Relaxed crystal structures

YZnSn (P63/mmc), relaxed in r2SCAN:
{"group": "P6_3/mmc", "cell": {"a": 4.453, "c": 16.164}, "sites": [["Y", "2a", 0, 0, 0], ["Y", "2b", 0, 0, 0.25], ["Zn", "4f", "1/3", "2/3", 0.161], ["Sn", "4f", "1/3", "2/3", 0.6145]]}

LiYSn (P63/mmc), relaxed in r2SCAN:
{"group": "P6_3/mmc", "cell": {"a": 4.685, "c": 14.698}, "sites": [["Y", "2a", 0, 0, 0], ["Y", "2b", 0, 0, 0.25], ["Li", "4f", "1/3", "2/3", 0.1042], ["Sn", "4f", "1/3", "2/3", 0.6217]]}

SrAlSn (P63/mmc), relaxed in r2SCAN:
{"group": "P6_3/mmc", "cell": {"a": 4.613, "c": 18.766}, "sites": [["Sr", "2a", 0, 0, 0], ["Sr", "2b", 0, 0, 0.25], ["Al", "4f", "1/3", "2/3", 0.157], ["Sn", "4f", "1/3", "2/3", 0.617]]}

BaAlSn (P63/mmc), relaxed in r2SCAN:
{"group": "P6_3/mmc", "cell": {"a": 4.647, "c": 20.921}, "sites": [["Ba", "2a", 0, 0, 0], ["Ba", "2b", 0, 0, 0.25], ["Al", "4f", "1/3", "2/3", 0.1403], ["Sn", "4f", "1/3", "2/3", 0.6169]]}

CaAlSn (P63/mmc), relaxed in r2SCAN:
{"group": "P6_3/mmc", "cell": {"a": 4.53, "c": 17.523}, "sites": [["Ca", "2a", 0, 0, 0], ["Ca", "2b", 0, 0, 0.25], ["Al", "4f", "1/3", "2/3", 0.1622], ["Sn", "4f", "1/3", "2/3", 0.6147]]}

SrZnSn (P63/mmc), relaxed in r2SCAN:
{"group": "P6_3/mmc", "cell": {"a": 4.573, "c": 18.849}, "sites": [["Sr", "2a", 0, 0, 0], ["Sr", "2b", 0, 0, 0.25], ["Zn", "4f", "1/3", "2/3", 0.1261], ["Sn", "4f", "1/3", "2/3", 0.6231]]}

LiLaSn (P63/mmc), relaxed in r2SCAN:
{"group": "P6_3/mmc", "cell": {"a": 4.825, "c": 16.071}, "sites": [["La", "2a", 0, 0, 0], ["La", "2b", 0, 0, 0.25], ["Li", "4f", "1/3", "2/3", 0.1066], ["Sn", "4f", "1/3", "2/3", 0.6212]]}

LiScSn (P63/mmc), relaxed in r2SCAN:
{"group": "P6_3/mmc", "cell": {"a": 4.577, "c": 13.432}, "sites": [["Sc", "2a", 0, 0, 0], ["Sc", "2b", 0, 0, 0.25], ["Li", "4f", "1/3", "2/3", 0.1044], ["Sn", "4f", "1/3", "2/3", 0.6229]]}
